Relaxed point defects in Zn2AlO2N (Cmc21)

Each is one defect in a periodic cell, named by the atoms that it adds and removes. Nearby atoms may have rearranged, and its site needn't be the most stable one. Unless it was free, the lattice is the bulk crystal's, which may come from another functional.

Li in place of one Al atom (Al11LiN12O24Zn24, atomic moments summing to 1.4 μB), loosely relaxed in r2SCAN:
72
Lattice="-9.4628 0 0 -4.7314 8.2959 0 0 0 -10.3382" pbc="T T T"
Zn -7.896 0.942 -10.335
Zn -1.556 0.94 -10.331
Zn -7.939 6.523 -10.337
N -9.456 1.984 -9.873
O -6.185 1.798 -9.81
O -3.271 1.792 -9.807
O -10.938 4.574 -9.809
O -7.979 4.571 -9.803
O -12.73 7.323 -9.795
O -6.189 7.322 -9.802
N -4.721 4.732 -9.608
N -9.458 7.491 -9.605
Li -9.504 1.79 -7.763
Zn -11.05 4.55 -7.787
Zn -7.884 4.556 -7.769
Al -4.729 4.652 -7.771
Al -9.463 7.4 -7.765
Zn -6.243 1.774 -7.744
Zn -3.236 1.764 -7.743
Zn -12.7 7.374 -7.721
Zn -6.231 7.36 -7.728
O -1.577 0.931 -7.209
O -7.912 0.954 -7.219
O -6.182 3.733 -7.211
O -3.281 3.723 -7.214
O -10.924 6.46 -7.219
O -8.006 6.466 -7.217
N -4.744 0.775 -7.016
N -9.467 3.775 -6.982
N -4.731 6.324 -7.025
Zn -7.959 0.973 -5.25
Zn -1.498 0.97 -5.251
Al -4.732 0.873 -5.189
Zn -6.223 3.717 -5.164
Zn -3.228 3.714 -5.166
Al -4.729 6.41 -5.19
Zn -10.977 6.509 -5.174
Zn -7.941 6.509 -5.174
Al -9.459 3.651 -5.114
O -6.194 1.786 -4.622
O -3.268 1.782 -4.619
O -10.934 4.558 -4.619
O -7.983 4.555 -4.612
O -12.729 7.317 -4.627
O -6.19 7.316 -4.625
N -9.46 1.952 -4.459
N -4.723 4.728 -4.438
N -9.458 7.484 -4.437
Zn -6.236 1.785 -2.598
Zn -3.228 1.78 -2.597
Al -9.46 1.868 -2.618
Zn -10.995 4.567 -2.583
Zn -7.929 4.565 -2.582
Al -4.728 4.648 -2.603
Zn -12.692 7.327 -2.602
Zn -6.235 7.327 -2.598
Al -9.462 7.405 -2.603
O -7.994 0.971 -2.049
O -1.463 0.974 -2.043
O -6.192 3.735 -2.042
O -3.266 3.729 -2.047
O -10.93 6.501 -2.04
O -7.995 6.498 -2.042
N -4.734 0.789 -1.852
N -9.464 3.566 -1.876
N -4.731 6.328 -1.854
Al -9.457 3.752 -0.051
Al -4.73 0.877 -0.017
Zn -6.218 3.729 -0.003
Zn -3.233 3.723 -0.008
Al -4.726 6.413 -0.016
Zn -10.98 6.527 0.001

Li in place of one Al atom (Al11LiN12O24Zn24, charge +4), loosely relaxed in r2SCAN:
72
Lattice="-9.4628 0 0 -4.7314 8.2959 0 0 0 -10.3382" pbc="T T T"
Al -4.734 0.869 -10.322
Zn -6.239 3.714 -10.309
Zn -3.219 3.712 -10.31
Zn -10.953 6.43 -10.281
Zn -7.969 6.427 -10.283
O -6.228 1.782 -9.819
O -3.243 1.78 -9.815
O -12.74 7.271 -9.793
O -6.182 7.274 -9.795
O -10.983 4.534 -9.667
O -7.942 4.53 -9.659
N -4.728 4.685 -9.608
N -9.459 7.468 -9.6
Al -9.464 3.978 -9.068
Al -4.732 4.62 -7.772
Zn -6.244 1.76 -7.734
Zn -3.227 1.761 -7.734
Zn -12.741 7.358 -7.713
Al -9.461 7.442 -7.749
Zn -6.185 7.361 -7.715
Li -9.459 1.739 -7.383
Zn -11.22 4.705 -7.417
Zn -7.71 4.701 -7.422
O -7.894 0.918 -7.261
O -1.571 0.924 -7.268
N -9.468 3.716 -7.275
O -6.139 3.682 -7.165
O -3.326 3.68 -7.168
O -10.941 6.578 -7.175
O -7.981 6.576 -7.181
N -4.735 0.805 -7.009
N -4.734 6.28 -7.006
Al -9.462 3.633 -5.363
Zn -7.885 0.931 -5.319
Zn -1.572 0.934 -5.326
Al -4.731 0.855 -5.186
Zn -6.148 3.648 -5.168
Zn -3.308 3.644 -5.168
Al -4.729 6.384 -5.175
Zn -10.97 6.589 -5.184
Zn -7.948 6.589 -5.188
O -10.921 4.523 -4.762
O -8.003 4.521 -4.761
O -3.262 1.749 -4.602
O -6.199 1.754 -4.604
N -9.46 1.95 -4.594
O -12.742 7.316 -4.588
O -6.179 7.321 -4.594
N -4.726 4.714 -4.375
N -9.457 7.48 -4.391
Al -9.466 1.386 -2.913
Zn -11.303 4.743 -2.89
Zn -7.624 4.74 -2.888
Zn -6.194 1.759 -2.628
Zn -3.279 1.758 -2.627
Al -4.731 4.595 -2.551
Zn -12.675 7.21 -2.606
Zn -6.257 7.211 -2.61
Al -9.464 7.373 -2.572
O -8.01 0.935 -2.058
O -1.455 0.937 -2.051
O -6.244 3.7 -2.029
O -3.217 3.696 -2.032
O -10.913 6.414 -2.007
O -8.019 6.41 -2.008
N -9.463 3.546 -1.862
N -4.738 0.754 -1.813
N -4.737 6.293 -1.837
N -9.469 3.19 -0.789
Zn -7.595 0.666 -0.164
Zn -1.873 0.669 -0.159
Al -4.732 6.357 -0.003

Li in place of one Al atom (Al11LiN12O24Zn24, charge +3, atomic moments summing to 0.7 μB), loosely relaxed in r2SCAN:
72
Lattice="-9.4628 0 0 -4.7314 8.2959 0 0 0 -10.3382" pbc="T T T"
Al -4.717 0.91 -10.315
Al -4.728 6.403 -10.323
O -7.988 4.601 -9.966
O -10.917 4.592 -9.949
O -6.213 1.818 -9.774
O -3.228 1.808 -9.772
N -9.5 2.229 -9.708
O -12.746 7.331 -9.742
O -6.166 7.334 -9.744
N -4.716 4.728 -9.569
N -9.458 7.52 -9.582
N -9.398 2.508 -8.553
Zn -7.691 4.712 -8.014
Zn -11.307 4.77 -8.018
Zn -3.223 1.749 -7.696
Zn -6.25 1.754 -7.695
Al -4.741 4.628 -7.735
Zn -12.748 7.4 -7.657
Al -9.467 7.408 -7.747
Zn -6.211 7.38 -7.661
O -6.244 3.73 -7.222
O -3.233 3.724 -7.223
O -10.915 6.443 -7.222
O -8.042 6.41 -7.227
O -7.877 0.927 -7.11
O -1.612 0.903 -7.095
N -4.739 0.777 -6.994
N -4.74 6.297 -6.998
Li -9.483 1.723 -6.803
Al -4.734 0.874 -5.167
Zn -6.231 3.709 -5.167
Zn -3.228 3.703 -5.163
Al -4.736 6.386 -5.164
Zn -10.967 6.506 -5.179
Zn -7.963 6.499 -5.185
Zn -7.862 0.909 -5.129
Zn -1.611 0.898 -5.123
O -6.181 1.798 -4.582
O -3.289 1.793 -4.57
O -10.953 4.564 -4.635
O -7.975 4.556 -4.635
O -12.728 7.28 -4.589
O -6.207 7.273 -4.582
N -9.468 1.888 -4.497
N -4.728 4.703 -4.434
N -9.461 7.481 -4.43
Al -9.466 3.689 -4.34
Al -9.468 1.782 -2.635
Zn -6.207 1.805 -2.591
Zn -3.252 1.793 -2.576
Zn -11.172 4.709 -2.578
Zn -7.756 4.71 -2.581
Al -4.73 4.65 -2.608
Zn -12.716 7.313 -2.598
Zn -6.219 7.323 -2.584
Al -9.464 7.452 -2.6
N -9.466 3.645 -2.205
O -8.01 0.996 -1.987
O -1.455 0.997 -1.973
O -6.179 3.734 -2.027
O -3.285 3.728 -2.028
O -10.938 6.562 -2.015
O -7.994 6.559 -2.018
N -4.74 0.812 -1.805
N -4.735 6.321 -1.82
Al -9.45 3.941 -0.375
Zn -7.713 0.801 -0.074
Zn -1.639 0.854 -0.011
Zn -6.166 3.721 -0.03
Zn -3.278 3.709 -0.03
Zn -10.971 6.605 -0.011
Zn -7.931 6.622 -0.009

Li in place of one Al atom (Al23LiN24O48Zn48, charge -2), relaxed in r2SCAN:
144
Lattice="9.4628 5.5306 -5.1691 9.4628 -5.5306 5.1691 0 -11.0612 -5.1691" pbc="T T T"
Li 9.462 -3.678 -7.751
Zn 7.979 -6.464 -7.742
Zn 10.947 -6.465 -7.742
O 6.184 -7.344 -7.221
O 12.743 -7.344 -7.221
O 7.862 -4.64 -7.168
O 11.066 -4.641 -7.168
N 9.463 -7.52 -7.025
N 9.463 -1.851 -6.969
Al 4.742 -10.178 -5.192
Al 14.185 -10.178 -5.192
Zn 7.96 -10.086 -5.17
Zn 10.967 -10.086 -5.171
Al 9.464 -7.411 -5.19
Zn 3.223 -7.333 -5.162
Zn 6.257 -7.305 -5.185
Zn 12.67 -7.305 -5.185
Zn 15.704 -7.333 -5.162
Al 4.738 -4.645 -5.197
Al 14.189 -4.645 -5.197
Zn 7.996 -4.528 -5.247
Zn 10.932 -4.528 -5.247
Al 9.463 -1.869 -5.185
Zn 6.254 -1.803 -5.188
Zn 12.673 -1.803 -5.188
Zn 7.96 0.941 -5.195
Zn 10.967 0.941 -5.196
Al 9.463 3.635 -5.19
Zn 1.495 -10.091 -5.11
Zn 17.433 -10.09 -5.11
O 3.292 -9.269 -4.642
O 6.207 -9.263 -4.642
O 12.72 -9.263 -4.642
O 15.635 -9.269 -4.642
O 8.007 -6.507 -4.617
O 10.92 -6.507 -4.617
O 6.191 -3.733 -4.622
O 12.736 -3.733 -4.622
O 7.983 -0.976 -4.577
O 10.944 -0.976 -4.578
N 9.464 1.944 -4.453
N 9.464 -9.093 -4.436
N 4.74 -6.327 -4.446
N 14.188 -6.327 -4.446
N 9.464 -3.553 -4.41
Zn 7.941 -12.013 -2.577
Zn 10.984 -12.013 -2.577
Al 4.728 -11.94 -2.6
Al 14.199 -11.94 -2.599
Zn 3.202 -9.286 -2.579
Zn 6.242 -9.252 -2.599
Zn 12.684 -9.252 -2.599
Zn 15.724 -9.286 -2.578
Al 9.463 -9.167 -2.601
Zn 1.485 -6.552 -2.601
Zn 17.441 -6.55 -2.599
Zn 7.964 -6.488 -2.596
Zn 10.962 -6.488 -2.596
Al 4.737 -6.412 -2.611
Al 14.189 -6.412 -2.61
Zn 3.233 -3.738 -2.588
Zn 6.249 -3.74 -2.6
Zn 12.675 -3.741 -2.6
Zn 15.692 -3.738 -2.588
Al 9.463 -3.646 -2.586
Zn 7.958 -0.979 -2.565
Zn 10.968 -0.98 -2.566
Al 4.738 -0.887 -2.607
Al 14.187 -0.887 -2.608
Zn 6.247 1.795 -2.596
Zn 12.679 1.794 -2.596
Al 9.464 1.876 -2.616
O 6.193 -12.856 -2.052
O 12.733 -12.856 -2.052
O 3.287 -7.321 -2.053
O 15.639 -7.321 -2.053
O 1.486 -4.533 -2.061
O 17.439 -4.532 -2.06
O 7.998 -10.067 -2.046
O 10.928 -10.067 -2.046
O 6.207 -7.311 -2.049
O 12.719 -7.311 -2.048
O 8 -4.555 -2.02
O 10.926 -4.555 -2.021
O 3.276 -1.791 -2.047
O 6.194 -1.8 -2.036
O 12.732 -1.801 -2.036
O 15.65 -1.791 -2.048
O 8.002 0.969 -2.042
O 10.925 0.968 -2.043
N 9.463 -12.987 -1.887
N 4.764 -10.258 -1.86
N 14.162 -10.258 -1.86
N 9.463 -7.488 -1.851
N 4.744 -4.732 -1.857
N 14.182 -4.732 -1.857
N 4.746 0.791 -1.86
N 14.18 0.791 -1.86
N 9.463 -1.971 -1.823
Al 9.463 -12.962 -0.031
Zn 7.954 -10.093 0.006
Zn 10.972 -10.093 0.006
Al 9.464 -7.413 -0.016
Zn 6.238 -7.327 -0.004
Zn 12.689 -7.327 -0.003
Al 4.732 -4.656 -0.022
Al 14.195 -4.655 -0.022
Zn 7.962 -4.558 0.025
Zn 10.965 -4.558 0.025
Al 9.464 -1.884 0.011
Zn 3.225 -1.798 0.007
Zn 6.236 -1.804 0.006
Zn 12.691 -1.803 0.006
Zn 15.702 -1.797 0.006
O 7.991 -12.024 0.509
O 10.936 -12.024 0.509
O 6.192 -9.266 0.538
O 12.735 -9.266 0.537
O 7.997 -6.509 0.541
O 10.93 -6.509 0.542
O 3.266 -3.749 0.529
O 6.191 -3.744 0.543
O 12.736 -3.744 0.543
O 15.661 -3.749 0.529
O 1.474 -1.008 0.53
O 7.991 -0.968 0.538
O 10.936 -0.968 0.538
O 17.453 -1.008 0.53
N 9.464 -14.626 0.62
N 9.464 -9.092 0.725
N 4.727 -6.337 0.724
N 14.201 -6.336 0.725
N 4.736 -0.798 0.729
N 14.192 -0.798 0.73
N 9.464 -3.561 0.759
Al 9.463 -9.188 2.564
Zn 7.954 -6.498 2.6
Zn 10.971 -6.498 2.6
Zn 6.237 -3.742 2.6
Zn 12.688 -3.741 2.601
Al 9.463 -3.643 2.612
O 7.981 -4.564 3.1
O 10.945 -4.565 3.099
N 9.462 -7.504 3.309

Li in place of one Al atom (Al23LiN24O48Zn48, charge +2, atomic moments summing to 1.4 μB), loosely relaxed in r2SCAN:
144
Lattice="9.4628 5.5306 -5.1691 9.4628 -5.5306 5.1691 0 -11.0612 -5.1691" pbc="T T T"
N 9.465 -2.513 -8.379
Zn 7.947 -6.47 -7.706
Zn 10.979 -6.471 -7.706
O 6.169 -7.323 -7.201
O 12.757 -7.323 -7.2
O 7.817 -4.635 -7.121
O 11.109 -4.636 -7.122
N 9.462 -7.478 -7.021
Li 9.462 -3.924 -7.046
Zn 3.274 -7.298 -5.253
Zn 15.652 -7.298 -5.254
Al 4.715 -10.151 -5.184
Al 14.211 -10.151 -5.184
Zn 7.939 -10.038 -5.172
Zn 10.987 -10.038 -5.172
Al 9.463 -7.402 -5.185
Zn 6.235 -7.298 -5.168
Zn 12.691 -7.299 -5.167
Al 4.71 -4.627 -5.168
Zn 7.873 -4.593 -5.156
Zn 11.053 -4.593 -5.157
Al 14.216 -4.627 -5.168
Zn 7.964 0.97 -5.168
Zn 10.962 0.97 -5.169
Al 9.463 3.671 -5.176
Zn 1.557 -10.062 -5.116
Zn 17.368 -10.062 -5.116
Zn 6.234 -1.796 -5.15
Zn 12.693 -1.796 -5.149
O 3.246 -9.214 -4.622
O 6.18 -9.248 -4.636
O 12.746 -9.248 -4.636
O 15.68 -9.214 -4.622
O 7.993 -6.525 -4.59
O 10.933 -6.526 -4.59
O 6.164 -3.716 -4.589
O 12.762 -3.716 -4.589
O 7.983 -0.962 -4.589
O 10.944 -0.962 -4.589
N 9.463 -9.086 -4.456
N 9.463 -3.645 -4.477
N 4.698 -11.827 -4.433
N 14.229 -11.827 -4.433
N 4.718 -6.312 -4.421
N 14.208 -6.312 -4.421
N 9.463 1.981 -4.443
Al 9.463 -1.851 -4.28
Zn 1.65 -6.472 -2.818
Zn 17.274 -6.471 -2.818
Zn 7.924 -11.983 -2.714
Zn 11.001 -11.983 -2.713
Al 4.727 -11.916 -2.6
Al 14.198 -11.916 -2.6
Zn 6.236 -9.235 -2.605
Al 9.463 -9.151 -2.63
Zn 12.689 -9.236 -2.605
Zn 7.934 -6.534 -2.571
Zn 10.991 -6.534 -2.571
Al 4.714 -6.406 -2.586
Al 14.211 -6.406 -2.586
Al 9.463 -3.793 -2.609
Zn 3.201 -3.719 -2.564
Zn 6.2 -3.747 -2.569
Zn 12.726 -3.747 -2.569
Zn 15.724 -3.719 -2.564
Al 4.689 -0.875 -2.587
Al 14.236 -0.874 -2.587
Zn 6.206 1.829 -2.582
Zn 12.719 1.829 -2.582
Al 9.463 1.917 -2.603
Zn 3.246 -9.285 -2.541
Zn 15.679 -9.285 -2.54
Zn 7.786 -0.873 -2.454
Zn 11.139 -0.874 -2.454
O 6.214 -12.837 -2.101
O 12.711 -12.837 -2.101
O 8.001 -10.069 -2.101
O 10.924 -10.069 -2.101
O 1.422 -4.669 -2.062
O 17.502 -4.668 -2.061
N 9.463 -1.949 -2.128
N 9.462 -12.955 -1.985
O 3.214 -7.313 -2.038
O 6.171 -7.311 -2.018
O 12.755 -7.311 -2.018
O 15.711 -7.313 -2.039
O 7.969 -4.575 -2.035
O 10.956 -4.575 -2.035
O 3.225 -1.783 -2.027
O 6.137 -1.806 -2.014
O 12.788 -1.806 -2.014
O 15.701 -1.782 -2.028
O 7.985 1.022 -2.045
O 10.94 1.021 -2.045
N 4.787 -10.249 -1.831
N 14.138 -10.249 -1.831
N 9.463 -7.489 -1.833
N 4.693 -4.731 -1.834
N 14.233 -4.73 -1.834
N 4.708 0.81 -1.849
N 14.217 0.81 -1.849
Al 9.463 -12.65 -0.223
Al 9.463 -1.881 -0.172
Zn 7.928 -9.952 -0.085
Zn 10.998 -9.952 -0.085
Al 9.463 -7.378 0.002
Zn 6.234 -7.292 0.022
Zn 12.693 -7.292 0.022
Al 4.71 -4.636 -0.001
Zn 7.928 -4.557 0.003
Zn 10.999 -4.557 0.003
Al 14.216 -4.636 -0.001
Zn 3.194 -1.772 0.02
Zn 6.184 -1.795 0.027
Zn 12.743 -1.795 0.028
Zn 15.732 -1.772 0.019
O 7.961 -11.919 0.382
O 10.965 -11.919 0.382
O 8 -0.973 0.386
O 10.927 -0.973 0.387
O 3.244 -3.718 0.54
O 15.682 -3.718 0.541
O 1.431 -0.894 0.544
O 17.495 -0.894 0.544
O 6.202 -9.229 0.571
O 12.724 -9.229 0.571
O 7.998 -6.476 0.57
O 10.928 -6.476 0.571
O 6.186 -3.731 0.55
O 12.74 -3.732 0.551
N 9.463 -3.537 0.649
N 9.463 -9.073 0.723
N 4.721 -6.312 0.749
N 14.205 -6.312 0.749
N 9.463 -14.262 0.861
Al 9.462 -3.598 2.502
Al 9.462 -9.206 2.554
Zn 7.982 -6.474 2.609
Zn 10.943 -6.474 2.609
Zn 6.253 -3.727 2.585
Zn 12.672 -3.727 2.586
O 8.046 -4.502 3.189
O 10.879 -4.501 3.189
N 9.463 -7.528 3.326

Li in place of one Al atom (Al23LiN24O48Zn48, charge -1, atomic moments summing to 0.7 μB), loosely relaxed in r2SCAN:
144
Lattice="9.4628 5.5306 -5.1691 9.4628 -5.5306 5.1691 0 -11.0612 -5.1691" pbc="T T T"
Zn 7.961 -6.487 -7.727
Zn 10.965 -6.487 -7.728
Li 9.464 -3.789 -7.7
O 6.173 -7.347 -7.22
O 12.753 -7.347 -7.221
O 7.862 -4.641 -7.185
O 11.062 -4.64 -7.184
N 9.463 -7.525 -7.027
N 9.463 -1.827 -7.048
Al 4.742 -10.18 -5.192
Al 14.182 -10.18 -5.192
Zn 7.959 -10.093 -5.183
Zn 10.967 -10.093 -5.182
Al 9.462 -7.423 -5.193
Zn 3.234 -7.326 -5.17
Zn 6.253 -7.315 -5.182
Zn 12.673 -7.315 -5.183
Zn 15.692 -7.326 -5.17
Al 4.731 -4.641 -5.195
Zn 7.971 -4.555 -5.24
Zn 10.954 -4.555 -5.239
Al 14.194 -4.641 -5.195
Al 9.462 -1.901 -5.219
Zn 6.245 -1.803 -5.185
Zn 12.681 -1.804 -5.186
Zn 7.958 0.952 -5.192
Zn 10.968 0.952 -5.191
Al 9.463 3.641 -5.187
Zn 1.531 -10.09 -5.094
Zn 17.396 -10.089 -5.095
O 3.293 -9.263 -4.635
O 6.207 -9.268 -4.643
O 12.718 -9.268 -4.642
O 15.633 -9.263 -4.637
O 8.005 -6.516 -4.62
O 10.92 -6.516 -4.621
O 6.189 -3.734 -4.626
O 12.735 -3.734 -4.625
O 7.999 -0.987 -4.629
O 10.926 -0.988 -4.63
N 9.462 1.951 -4.453
N 9.463 -9.105 -4.44
N 4.742 -6.324 -4.445
N 14.183 -6.324 -4.445
N 9.462 -3.569 -4.444
Zn 7.943 -12.018 -2.591
Zn 10.982 -12.018 -2.592
Al 4.738 -11.944 -2.603
Al 14.189 -11.944 -2.604
Zn 3.218 -9.286 -2.566
Zn 6.248 -9.254 -2.601
Zn 12.678 -9.254 -2.599
Zn 15.708 -9.285 -2.568
Al 9.464 -9.17 -2.605
Zn 1.532 -6.511 -2.612
Zn 7.964 -6.492 -2.595
Zn 10.961 -6.493 -2.596
Zn 17.393 -6.512 -2.612
Al 4.745 -6.407 -2.609
Al 14.181 -6.408 -2.609
Zn 3.237 -3.729 -2.586
Zn 6.248 -3.738 -2.6
Al 9.463 -3.651 -2.612
Zn 12.676 -3.739 -2.598
Zn 15.689 -3.73 -2.587
Zn 7.961 -0.98 -2.595
Zn 10.964 -0.98 -2.596
Al 4.737 -0.884 -2.606
Al 14.19 -0.885 -2.606
Zn 6.241 1.79 -2.596
Zn 12.683 1.789 -2.593
Al 9.462 1.871 -2.618
O 6.203 -12.86 -2.052
O 12.723 -12.86 -2.052
O 8.003 -10.078 -2.051
O 3.29 -7.317 -2.056
O 15.636 -7.317 -2.054
O 1.481 -4.534 -2.06
O 17.445 -4.535 -2.061
O 7.997 0.961 -2.056
O 10.926 0.961 -2.055
O 10.924 -10.078 -2.05
O 6.209 -7.314 -2.046
O 12.717 -7.314 -2.046
O 8.001 -4.555 -2.037
O 10.924 -4.556 -2.036
O 3.272 -1.786 -2.045
O 6.199 -1.795 -2.046
O 12.726 -1.795 -2.047
O 15.654 -1.788 -2.044
N 9.463 -12.996 -1.869
N 4.774 -10.264 -1.859
N 14.153 -10.263 -1.859
N 4.743 -4.727 -1.856
N 14.183 -4.727 -1.856
N 9.463 -1.974 -1.85
N 4.738 0.793 -1.86
N 14.188 0.792 -1.86
N 9.463 -7.492 -1.849
Al 9.463 -12.872 -0.027
Zn 7.945 -10.062 -0.007
Zn 10.981 -10.063 -0.005
Al 9.462 -7.404 -0.014
Zn 6.239 -7.316 -0.001
Zn 12.688 -7.316 -0.001
Al 4.731 -4.65 -0.02
Zn 7.962 -4.555 0.007
Zn 10.963 -4.555 0.009
Al 14.192 -4.65 -0.02
Al 9.462 -1.89 -0.014
Zn 3.223 -1.795 0.007
Zn 6.238 -1.801 -0.002
Zn 12.689 -1.802 -0.002
Zn 15.705 -1.794 0.007
O 7.977 -11.999 0.512
O 10.949 -12 0.511
O 6.191 -9.255 0.542
O 12.734 -9.255 0.543
O 7.998 -6.497 0.549
O 10.928 -6.498 0.548
O 3.263 -3.745 0.53
O 6.196 -3.743 0.543
O 12.728 -3.743 0.545
O 15.661 -3.745 0.528
O 1.467 -0.985 0.533
O 7.997 -0.976 0.534
O 10.929 -0.976 0.533
O 17.46 -0.985 0.534
N 9.463 -14.583 0.585
N 9.462 -9.085 0.725
N 4.723 -6.331 0.726
N 14.201 -6.33 0.727
N 4.736 -0.8 0.726
N 14.19 -0.8 0.726
N 9.462 -3.562 0.754
Al 9.463 -9.176 2.562
Zn 7.954 -6.489 2.604
Zn 10.971 -6.489 2.602
Zn 6.24 -3.743 2.595
Zn 12.684 -3.742 2.597
Al 9.463 -3.64 2.601
O 7.995 -4.55 3.147
O 10.93 -4.551 3.149
N 9.463 -7.494 3.311

Li in place of one Al atom (Al23LiN24O48Zn48, charge +1, atomic moments summing to 0.7 μB), loosely relaxed in r2SCAN:
144
Lattice="9.4628 5.5306 -5.1691 9.4628 -5.5306 5.1691 0 -11.0612 -5.1691" pbc="T T T"
N 9.464 -2.319 -8.333
Zn 7.936 -6.481 -7.725
Zn 10.992 -6.48 -7.725
Li 9.463 -4.019 -7.436
O 6.166 -7.326 -7.209
O 12.761 -7.325 -7.209
O 7.805 -4.642 -7.146
O 11.122 -4.641 -7.147
N 9.464 -7.471 -7.034
Al 4.722 -10.146 -5.189
Al 14.207 -10.146 -5.189
Zn 7.946 -10.036 -5.168
Zn 10.984 -10.035 -5.168
Al 9.465 -7.385 -5.196
Zn 3.273 -7.283 -5.247
Zn 6.245 -7.29 -5.173
Zn 12.684 -7.29 -5.173
Zn 15.656 -7.282 -5.248
Al 4.72 -4.62 -5.175
Zn 7.917 -4.559 -5.2
Zn 11.012 -4.558 -5.201
Al 14.208 -4.62 -5.175
Zn 6.234 -1.787 -5.161
Zn 12.694 -1.788 -5.16
Zn 7.972 0.975 -5.205
Zn 10.956 0.975 -5.205
Al 9.464 3.692 -5.182
Zn 1.509 -9.957 -5.038
Zn 17.42 -9.957 -5.035
O 3.282 -9.199 -4.622
O 6.19 -9.242 -4.641
O 12.74 -9.242 -4.641
O 15.647 -9.198 -4.621
O 8 -6.504 -4.604
O 10.93 -6.503 -4.604
O 6.181 -3.709 -4.604
O 12.748 -3.709 -4.604
O 7.985 -0.953 -4.586
O 10.943 -0.953 -4.585
N 9.465 -9.067 -4.46
N 9.464 1.991 -4.453
N 4.703 -11.824 -4.439
N 14.227 -11.823 -4.438
N 4.735 -6.302 -4.426
N 14.195 -6.302 -4.426
N 9.465 -3.638 -4.433
Al 9.464 -1.846 -4.301
Zn 1.576 -6.606 -2.804
Zn 17.352 -6.607 -2.803
Zn 7.933 -11.975 -2.674
Zn 10.995 -11.976 -2.674
Al 4.732 -11.914 -2.605
Al 14.196 -11.914 -2.605
Zn 3.26 -9.269 -2.551
Zn 15.668 -9.269 -2.55
Zn 6.239 -9.223 -2.605
Zn 12.689 -9.223 -2.605
Al 9.464 -9.134 -2.632
Zn 7.938 -6.517 -2.582
Zn 10.99 -6.517 -2.582
Al 4.719 -6.393 -2.592
Al 14.209 -6.393 -2.592
Al 9.464 -3.775 -2.58
Zn 3.186 -3.747 -2.575
Zn 6.209 -3.74 -2.585
Zn 12.719 -3.74 -2.585
Zn 15.742 -3.746 -2.576
Al 4.691 -0.876 -2.591
Al 14.237 -0.876 -2.591
Zn 6.207 1.825 -2.595
Zn 12.72 1.826 -2.594
Al 9.464 1.921 -2.613
Zn 7.796 -0.87 -2.451
Zn 11.132 -0.869 -2.452
O 6.213 -12.836 -2.106
O 12.716 -12.836 -2.106
O 8.002 -10.049 -2.11
O 10.926 -10.05 -2.11
O 1.427 -4.707 -2.087
O 17.501 -4.707 -2.087
N 9.464 -1.937 -2.098
N 9.464 -12.964 -1.969
O 3.245 -7.306 -2.036
O 6.181 -7.298 -2.023
O 12.748 -7.298 -2.022
O 15.683 -7.307 -2.036
O 7.97 -4.565 -2.019
O 10.958 -4.565 -2.019
O 3.23 -1.793 -2.036
O 6.144 -1.801 -2.016
O 12.784 -1.801 -2.015
O 15.698 -1.792 -2.037
O 7.989 1.028 -2.047
O 10.939 1.029 -2.047
N 4.716 0.808 -1.854
N 14.212 0.808 -1.854
N 4.793 -10.246 -1.837
N 14.135 -10.247 -1.837
N 9.464 -7.471 -1.835
N 4.705 -4.718 -1.838
N 14.224 -4.718 -1.838
Al 9.465 -12.692 -0.186
Zn 7.931 -9.963 -0.077
Zn 10.998 -9.963 -0.077
Al 9.465 -1.872 -0.146
Al 9.464 -7.373 0.004
Zn 6.238 -7.284 0.021
Zn 12.692 -7.285 0.021
Al 4.711 -4.626 -0.005
Zn 7.927 -4.553 0.018
Zn 11.002 -4.554 0.018
Al 14.218 -4.626 -0.005
Zn 3.187 -1.753 0.009
Zn 6.193 -1.793 0.031
Zn 12.737 -1.793 0.032
Zn 15.742 -1.752 0.009
O 7.943 -11.906 0.332
O 10.987 -11.907 0.331
O 8.001 -0.964 0.403
O 10.929 -0.964 0.403
O 3.239 -3.71 0.53
O 15.69 -3.71 0.529
O 1.433 -0.863 0.53
O 17.496 -0.863 0.531
O 6.194 -9.22 0.56
O 12.734 -9.221 0.561
O 8 -6.472 0.578
O 10.929 -6.473 0.578
O 6.185 -3.727 0.559
O 12.744 -3.727 0.558
N 9.464 -9.067 0.716
N 4.721 -6.304 0.746
N 14.208 -6.304 0.745
N 9.465 -3.533 0.663
N 9.464 -14.271 0.886
Al 9.464 -9.236 2.545
Al 9.464 -3.605 2.521
Zn 7.986 -6.47 2.631
Zn 10.942 -6.471 2.63
Zn 6.267 -3.731 2.607
Zn 12.661 -3.731 2.607
O 8.044 -4.506 3.202
O 10.884 -4.506 3.201
N 9.464 -7.55 3.322
